Relaxed structures from a DFT study of these cases:
- bulk wurtzite Al0.67Sc0.33N; ordered alloy with zigzag chains of the rarer cation, stress-free
- bulk CsCl-type RuAl; stress-free
- a shorted capacitor of wurtzite Al0.67Sc0.33N (0001) between Al-ended RuAl(001) electrodes; 8 cation planes thick, ordered alloy with zigzag chains of the rarer cation, CsCl-type RuAl strained to fit the film, abrupt single-domain model

They can include metastable forms, forms that only their symmetry keeps from distorting, and reference structures, such as a clean host or a free molecule. Many lattices were held, and may come from another functional. Learned potentials proposed many of the starting structures, and made any amorphous part.

An electrode's bulk crystal (RuAl), relaxed in r2SCAN+rVV10 with the lattice free:
{"group": "Pm-3m", "cell": {"a": 2.981}, "sites": [["Al", "1b", 0.5, 0.5, 0.5], ["Ru", "1a", 0, 0, 0]]}

A periodic stack of film and electrode (88 Al, 72 N, 30 Ru and 24 Sc atoms), relaxed in r2SCAN+rVV10 with its third lattice vector free:
214
Lattice="5.6364 0 0 -2.8182 14.7152 0 -1.3375 -1.9324 31.4967" pbc="T T T"
N 2.853 1.742 1.833
N 0.033 3.144 1.799
N 0.027 6.662 1.802
N 2.848 8.071 1.838
N 2.612 4.905 1.93
N 2.953 11.649 1.867
N 0.135 12.882 1.866
N 5.493 0.036 2.085
N -0.147 9.775 2.08
Sc -0.94 4.902 2.333
Sc 1.946 -0.058 2.367
Al 4.644 1.7 2.439
Al 1.814 3.215 2.397
Al 1.812 6.596 2.397
Al -0.996 8.111 2.438
Sc 1.941 9.873 2.361
Al -0.927 11.471 2.464
Al 1.892 13.058 2.467
N 4.569 1.806 4.314
N 1.751 3.129 4.287
N 1.75 6.68 4.286
N -1.069 8.004 4.312
N -1.025 11.584 4.344
N 1.794 12.945 4.346
N 2.015 -0.008 4.528
N -0.844 4.903 4.495
N 2.013 9.822 4.526
Sc -0.083 0.025 4.816
Sc 2.709 4.905 4.835
Sc -0.085 9.786 4.811
Al 2.798 1.692 4.913
Al -0.021 3.235 4.913
Al -0.024 6.573 4.909
Al 2.795 8.12 4.907
Al 2.83 11.5 4.939
Al 0.012 13.028 4.94
N 2.879 1.793 6.795
N 0.063 3.13 6.796
N 0.059 6.678 6.789
N 2.875 8.018 6.789
N 2.893 11.595 6.818
N 0.075 12.932 6.816
N -0.165 0.011 6.99
N 2.64 4.904 6.984
N -0.168 9.801 6.983
Sc 1.924 0.002 7.302
Sc -0.909 4.904 7.314
Sc 1.92 9.809 7.296
Al 4.657 1.686 7.397
Al 1.838 3.227 7.407
Al 1.835 6.582 7.398
Al -0.981 8.124 7.388
Al -0.963 11.485 7.404
Al 1.853 13.042 7.405
N 4.581 1.784 9.278
N 1.768 3.127 9.287
N 1.76 6.682 9.275
N -1.058 8.024 9.267
N -1.037 11.587 9.286
N 1.775 12.944 9.285
N 2.002 0.002 9.477
N -0.83 4.902 9.477
N 1.998 9.811 9.47
Sc -0.084 0.007 9.795
Sc 2.72 4.91 9.816
Sc -0.092 9.799 9.797
Al 2.807 1.681 9.888
Al -0.014 3.223 9.877
Al -0.018 6.586 9.874
Al 2.803 8.125 9.871
Al 2.814 11.495 9.868
Al -0.004 13.037 9.884
N 0.069 3.116 11.749
N 0.06 6.686 11.745
N 2.879 8.022 11.744
N -2.744 11.603 11.74
N 2.888 1.778 11.775
N 0.073 12.938 11.769
N -0.159 0.004 11.974
N 2.644 4.91 12
N -0.173 9.798 11.983
Sc 1.926 -0.003 12.292
Sc -0.876 4.9 12.269
Sc 1.943 9.817 12.25
Al -0.965 1.688 12.37
Al 1.831 3.212 12.373
Al 1.822 6.612 12.375
Al -0.993 8.101 12.372
Al -0.981 11.497 12.359
Al 1.857 13.029 12.36
N -1.062 11.606 14.237
N 1.784 12.926 14.24
N -1.038 1.791 14.251
N 1.748 3.102 14.252
N 1.724 6.735 14.253
N -1.088 7.974 14.25
N -0.785 4.881 14.417
N 2.036 9.834 14.391
N 2.002 -0.002 14.494
Sc 2.735 4.928 14.638
Sc -0.077 9.782 14.637
Sc -0.114 -0.001 14.756
Al 2.826 1.699 14.827
Al 0.011 13.008 14.818
Al -0.01 3.228 14.905
Al -0.035 6.559 14.895
Al 2.784 8.157 14.872
Al -2.823 11.486 14.88
N 2.912 1.787 16.703
N 2.612 4.914 16.689
N -0.193 9.793 16.691
N 0.094 12.92 16.692
N 0.069 3.102 16.848
N 0.01 6.65 16.813
N 2.827 8.064 16.774
N -2.746 11.612 16.811
N -0.18 -0.004 16.967
Sc 1.935 -0.008 17.053
Al 1.917 3.275 17.256
Al 1.855 6.53 17.301
Al -0.984 8.195 17.317
Al -0.903 11.432 17.26
Al -1.003 1.645 17.434
Sc -1.046 4.877 17.382
Sc 1.799 9.84 17.361
Al 1.817 13.056 17.414
Al 0.439 -0.001 19.747
Al 3.14 3.052 19.724
Al 0.316 11.673 19.719
Al 3.148 0 19.755
Al 0.472 3.045 19.773
Al 3.149 6.022 19.822
Al 0.326 8.783 19.844
Al -2.326 11.674 19.778
Al 0.471 6.005 19.887
Al -2.329 8.816 19.867
Ru -1.016 1.516 20.992
Ru 1.806 13.208 20.997
Ru -1.016 4.493 21.094
Ru 1.803 10.276 21.148
Ru 1.792 1.502 21.211
Ru -1.019 13.224 21.222
Ru 1.809 4.466 21.321
Ru -1.016 7.377 21.384
Ru 1.813 7.42 21.376
Ru -1 10.296 21.375
Al 0.349 -0.004 22.662
Al 3.252 -0.001 22.671
Al 0.353 2.959 22.725
Al 3.253 2.952 22.728
Al 0.389 5.904 22.837
Al -2.461 11.776 22.758
Al 0.438 11.795 22.764
Al 3.224 5.897 22.851
Al -2.428 8.891 22.888
Al 0.41 8.894 22.883
Ru 1.792 1.447 24.219
Ru -1.004 1.451 24.242
Ru -0.998 -1.458 24.278
Ru 1.793 -1.459 24.253
Ru -1.001 4.431 24.311
Ru 1.795 4.425 24.306
Ru -0.999 7.398 24.384
Ru 1.799 7.399 24.383
Ru -1.009 10.363 24.402
Ru 1.809 10.352 24.397
Al 3.199 2.931 25.725
Al 3.205 -0.048 25.788
Al 0.401 2.928 25.801
Al -2.421 5.955 25.849
Al 0.398 -0.009 25.859
Al 0.394 5.917 25.914
Al -2.403 8.844 25.947
Al -2.416 11.843 25.936
Al 0.405 11.849 25.919
Al 0.393 8.848 25.956
Ru -1.098 1.46 27.318
Ru 1.875 1.467 27.333
Ru -1.093 4.431 27.337
Ru 1.874 4.426 27.357
Ru -1.015 -1.437 27.548
Ru 1.816 -1.412 27.483
Ru 1.814 7.357 27.497
Ru 1.822 10.322 27.471
Ru -0.989 10.356 27.482
Ru -1.013 7.38 27.575
Al 0.382 2.941 28.484
Al 0.36 0.28 28.906
Al 0.358 5.628 28.916
Al 3.186 -0.039 28.966
Al 3.27 2.953 28.951
Al -2.45 5.957 28.967
Al -2.387 9.049 28.99
Al 0.43 11.627 28.99
Al 0.459 8.626 29.068
Al -2.356 12.041 29.055
N 0.37 1.038 30.761
N 0.364 4.914 30.778
N 3.186 -0.117 30.85
N -2.194 2.967 30.946
N -2.459 6.053 30.853
N -2.301 9.536 30.881
N 0.518 11.13 30.879
N 0.674 8.047 31.062
N -2.144 12.62 31.052
Sc 1.344 2.98 31.274
Sc 4.266 -1.832 31.406
Al 1.447 -0.349 31.448
Al -1.387 1.297 31.406
Al -1.392 4.643 31.409
Sc -1.375 7.773 31.396
Al 1.442 6.299 31.454
Al 1.559 9.653 31.491
Al -1.26 11.013 31.489
